Relaxed surfaces of MnFeCo2Al4 (Imm2)

Miller indices refer to the conventional cell with roughly a = 4.1 Å, b = 3.0 Å, c = 16.4 Å. A slab's termination, or an adsorbate's site, needn't be the most stable one. Unless it was free, the lattice is the bulk crystal's, which may come from another functional.

A (001) slab (8 Al, 4 Co, 2 Fe and 2 Mn atoms, net moment 0.3 μB), relaxed in r2SCAN with the first 7 atoms held:
16
Lattice="2.9795 0 0 0 4.0703 0 0 0 28.6253" pbc="T T F"
Co 0 0 11.384
Al 1.49 2.035 11.365
Al 1.49 0 13.312
Co 0 2.035 13.337
Al 1.49 2.035 15.288
Mn 0 0 15.468
Fe 1.49 0 17.449
Al 0 0 7.144
Mn 1.49 2.035 7.33
Fe 0 2.035 9.302
Al 1.49 0 9.433
Al 0 2.035 17.585
Al 0 0 19.532
Co 1.49 2.035 19.516
Co 1.49 0 21.469
Al 0 2.035 21.518

A (001) slab (8 Al, 4 Co, 2 Fe and 2 Mn atoms, net moment 1 μB), relaxed in r2SCAN with the first 7 atoms held:
16
Lattice="2.9795 0 0 0 4.0703 0 0 0 28.637" pbc="T T F"
Mn 0 0 11.243
Fe 1.49 0 13.224
Al 0 2.035 13.349
Al 0 0 15.288
Co 1.49 2.035 15.306
Al 0 2.035 17.235
Co 1.49 0 17.26
Co 0 0 7.13
Al 1.49 2.035 7.123
Al 1.49 0 9.045
Co 0 2.035 9.157
Al 1.49 2.035 11.066
Al 0 0 19.212
Mn 1.49 2.035 19.382
Fe 0 2.035 21.303
Al 1.49 0 21.497

A (101) slab (24 Al, 12 Co, 6 Fe and 6 Mn atoms), relaxed in r2SCAN with the first 20 atoms held:
48
Lattice="2.9795 0 0 0 16.797 0 0 0 25.573" pbc="T T F"
Al 1.49 2.609 10.535
Al 0 11.008 10.535
Al 0 0.391 11.089
Al 1.49 8.79 11.089
Co 0 6.89 11.563
Co 1.49 15.289 11.563
Al 1.49 5.02 12.031
Al 0 13.418 12.031
Mn 0 2.928 12.553
Mn 1.49 11.326 12.553
Fe 1.49 1.006 13.033
Fe 0 9.404 13.033
Al 1.49 7.401 13.533
Al 0 15.8 13.533
Co 0 5.488 14.011
Co 1.49 13.887 14.011
Al 1.49 3.595 14.484
Al 0 11.994 14.484
Al 0 1.378 15.038
Al 1.49 9.776 15.038
Al 1.49 7.817 7.24
Al 0 16.215 7.24
Co 0 6.014 7.741
Co 1.49 14.413 7.741
Al 1.49 4.145 8.127
Al 0 12.544 8.127
Mn 0 1.953 8.391
Mn 1.49 10.351 8.391
Fe 1.49 0.089 9.133
Fe 0 8.488 9.133
Al 1.49 6.442 9.633
Al 0 14.841 9.633
Co 0 4.499 10.113
Co 1.49 12.898 10.113
Co 0 7.886 15.482
Co 1.49 16.284 15.482
Al 1.49 5.981 15.942
Al 0 14.38 15.942
Mn 0 3.849 16.499
Mn 1.49 12.247 16.499
Fe 1.49 2 17.149
Fe 0 10.398 17.149
Al 1.49 8.287 17.467
Al 0 16.686 17.467
Co 0 6.377 17.816
Co 1.49 14.776 17.816
Al 1.49 4.59 18.413
Al 0 12.989 18.413

A (114) slab (48 Al, 24 Co, 12 Fe and 12 Mn atoms), relaxed in r2SCAN with the first 32 atoms held:
96
Lattice="5.0443 0 0 1.9952 18.9223 0 0 0 24.7592" pbc="T T F"
Co 2.404 2.502 11.325
Al 4.927 2.48 11.312
Al 3.284 4.793 11.281
Fe 1.642 7.265 11.344
Al 5.924 11.941 11.312
Co 3.402 11.963 11.325
Al 4.282 14.254 11.281
Fe 2.64 16.726 11.344
Al 1.525 0.192 11.358
Co 4.047 0.208 11.367
Mn 0.762 4.948 11.372
Al 4.164 7.373 11.408
Al 2.522 9.654 11.358
Co 5.044 9.669 11.367
Mn 1.76 14.409 11.372
Al 5.162 16.834 11.408
Co 0.645 1.28 13.395
Al 3.167 1.258 13.382
Al 1.525 3.571 13.352
Mn 4.047 3.726 13.443
Fe 4.927 6.043 13.414
Co 3.284 8.448 13.438
Al 5.807 8.432 13.428
Co 1.642 10.741 13.395
Al 4.164 10.719 13.382
Al 2.522 13.032 13.352
Mn 5.044 13.187 13.443
Fe 5.924 15.504 13.414
Co 4.282 17.909 13.438
Al 6.804 17.893 13.428
Al 2.404 6.151 13.478
Al 3.402 15.612 13.478
Al 1.396 7.235 7.015
Mn 3.942 7.247 7.017
Al 2.394 16.696 7.015
Mn 4.94 16.708 7.017
Al 3.313 4.697 7.145
Al 4.311 14.158 7.145
Al 1.485 0.248 7.165
Al 4.96 2.521 7.227
Al 2.482 9.709 7.165
Al 5.957 11.983 7.227
Co 2.436 2.472 7.317
Co 0.781 4.851 7.256
Co 3.433 11.933 7.317
Co 1.779 14.312 7.256
Fe 3.972 0.103 7.351
Fe 4.969 9.564 7.351
Al 1.593 3.653 9.244
Al 4.949 6.016 9.16
Mn 2.443 6.156 9.229
Fe 3.479 8.488 9.188
Al 2.59 13.114 9.244
Al 5.946 15.477 9.16
Mn 3.44 15.617 9.229
Fe 4.476 17.949 9.188
Co 0.742 1.372 9.32
Co 4.137 3.706 9.309
Co 1.74 10.833 9.32
Co 5.135 13.167 9.309
Al 3.266 1.424 9.353
Al 0.938 8.557 9.379
Al 4.264 10.885 9.353
Al 1.936 18.018 9.379
Al 1.391 0.053 15.446
Al 2.389 9.514 15.446
Co 3.914 0.085 15.461
Al 4.822 2.351 15.457
Mn 2.304 2.494 15.521
Fe 3.181 4.793 15.504
Al 0.668 4.941 15.526
Co 1.52 7.239 15.463
Al 4.049 7.222 15.484
Co 4.912 9.546 15.461
Al 5.82 11.812 15.457
Mn 3.301 11.955 15.521
Fe 4.179 14.254 15.504
Al 1.665 14.402 15.526
Co 2.518 16.701 15.463
Al 5.047 16.683 15.484
Co 3.139 8.354 17.444
Co 4.136 17.815 17.444
Fe 1.49 3.625 17.538
Co 4.815 6 17.492
Al 5.647 8.27 17.524
Fe 2.487 13.086 17.538
Co 5.813 15.461 17.492
Al 6.644 17.731 17.524
Al 3.037 1.131 17.605
Al 2.297 6.058 17.559
Al 4.035 10.592 17.605
Al 3.294 15.519 17.559
Mn 0.534 1.271 17.716
Al 4.032 3.685 17.726
Mn 1.531 10.732 17.716
Al 5.029 13.146 17.726

A (103) slab (32 Al, 16 Co, 8 Fe and 8 Mn atoms), relaxed in r2SCAN with the first 24 atoms held:
64
Lattice="2.9795 0 0 0 20.3636 0 0 0 26.8478" pbc="T T F"
Mn 0 3.229 11.229
Mn 1.49 13.411 11.229
Co 0 6.154 11.58
Co 1.49 16.336 11.58
Co 0 8.938 12.037
Co 1.49 19.12 12.037
Fe 1.49 1.643 12.417
Fe 0 11.825 12.417
Al 1.49 4.593 12.75
Al 0 14.775 12.75
Al 1.49 7.395 13.193
Al 0 17.577 13.193
Al 1.49 10.173 13.655
Al 0 20.355 13.655
Al 0 2.763 14.12
Al 1.49 12.945 14.12
Mn 0 5.669 14.486
Mn 1.49 15.851 14.486
Co 0 8.595 14.837
Co 1.49 18.777 14.837
Co 1.49 1.197 15.294
Co 0 11.379 15.294
Fe 1.49 4.084 15.674
Fe 0 14.266 15.674
Al 1.49 5.224 7.34
Al 0 15.405 7.34
Mn 0 0.731 7.763
Al 1.49 8.171 7.754
Mn 1.49 10.912 7.763
Al 0 18.353 7.754
Co 0 3.75 8.446
Co 1.49 13.932 8.446
Co 0 6.56 8.751
Co 1.49 16.742 8.751
Fe 0 9.462 9.166
Fe 1.49 19.644 9.166
Al 1.49 2.117 9.417
Al 0 12.299 9.417
Al 1.49 4.979 9.976
Al 0 15.161 9.976
Al 1.49 7.772 10.41
Al 0 17.954 10.41
Al 0 0.321 10.85
Al 1.49 10.503 10.85
Al 1.49 7.009 15.996
Al 0 17.19 15.996
Al 1.49 9.819 16.442
Al 0 20.001 16.442
Al 0 2.416 16.882
Al 1.49 12.598 16.882
Al 0 5.222 17.472
Al 1.49 15.404 17.472
Mn 0 8.091 17.7
Mn 1.49 18.273 17.7
Co 1.49 0.785 18.137
Co 0 10.967 18.137
Co 1.49 3.579 18.458
Co 0 13.76 18.458
Fe 1.49 6.715 19.011
Fe 0 16.897 19.011
Al 1.49 9.405 19.216
Al 0 19.587 19.216
Al 0 2.123 19.549
Al 1.49 12.305 19.549
